Relaxed crystal structures

K2NaTlF6 (Fm-3m), relaxed in r2SCAN:
{"group": "Fm-3m", "cell": {"a": 8.694}, "sites": [["K", "8c", 0.25, 0.25, 0.25], ["Na", "4a", 0, 0, 0], ["Tl", "4b", 0.5, 0.5, 0.5], ["F", "24e", 0.2525, 0, 0]]}

K2NaAlF6 (Fm-3m), relaxed in r2SCAN:
{"group": "Fm-3m", "cell": {"a": 8.084}, "sites": [["K", "8c", 0.25, 0.25, 0.25], ["Na", "4a", 0, 0, 0], ["Al", "4b", 0.5, 0.5, 0.5], ["F", "24e", 0.2758, 0, 0]]}

K2NaInF6 (Fm-3m), relaxed in r2SCAN:
{"group": "Fm-3m", "cell": {"a": 8.537}, "sites": [["K", "8c", 0.25, 0.25, 0.25], ["Na", "4a", 0, 0, 0], ["In", "4b", 0.5, 0.5, 0.5], ["F", "24e", 0.258, 0, 0]]}

K2NaBiF6 (Fm-3m), relaxed in r2SCAN:
{"group": "Fm-3m", "cell": {"a": 8.898}, "sites": [["K", "8c", 0.25, 0.25, 0.25], ["Na", "4a", 0, 0, 0], ["Bi", "4b", 0.5, 0.5, 0.5], ["F", "24e", 0.2484, 0, 0]]}

K2NaSbF6 (Fm-3m), relaxed in r2SCAN:
{"group": "Fm-3m", "cell": {"a": 8.782}, "sites": [["K", "8c", 0.25, 0.25, 0.25], ["Na", "4a", 0, 0, 0], ["Sb", "4b", 0.5, 0.5, 0.5], ["F", "24e", 0.2519, 0, 0]]}

K2NaPuF6 (Fm-3m), relaxed in r2SCAN:
{"group": "Fm-3m", "cell": {"a": 8.943}, "sites": [["K", "8c", 0.25, 0.25, 0.25], ["Na", "4a", 0, 0, 0], ["Pu", "4b", 0.5, 0.5, 0.5], ["F", "24e", 0.2474, 0, 0]]}

K2NaTiF6 (Fm-3m), relaxed in r2SCAN:
{"group": "Fm-3m", "cell": {"a": 8.354}, "sites": [["K", "8c", 0.25, 0.25, 0.25], ["Na", "4a", 0, 0, 0], ["Ti", "4b", 0.5, 0.5, 0.5], ["F", "24e", 0.2645, 0, 0]]}

K2NaWF6 (Fm-3m), relaxed in r2SCAN:
{"group": "Fm-3m", "cell": {"a": 8.494}, "sites": [["K", "8c", 0.25, 0.25, 0.25], ["Na", "4a", 0, 0, 0], ["W", "4b", 0.5, 0.5, 0.5], ["F", "24e", 0.2582, 0, 0]]}

KNaBa2F6 (Fm-3m), relaxed in r2SCAN:
{"group": "Fm-3m", "cell": {"a": 8.81}, "sites": [["Ba", "8c", 0.25, 0.25, 0.25], ["Na", "4a", 0, 0, 0], ["K", "4b", 0.5, 0.5, 0.5], ["F", "24e", 0.2366, 0, 0]]}
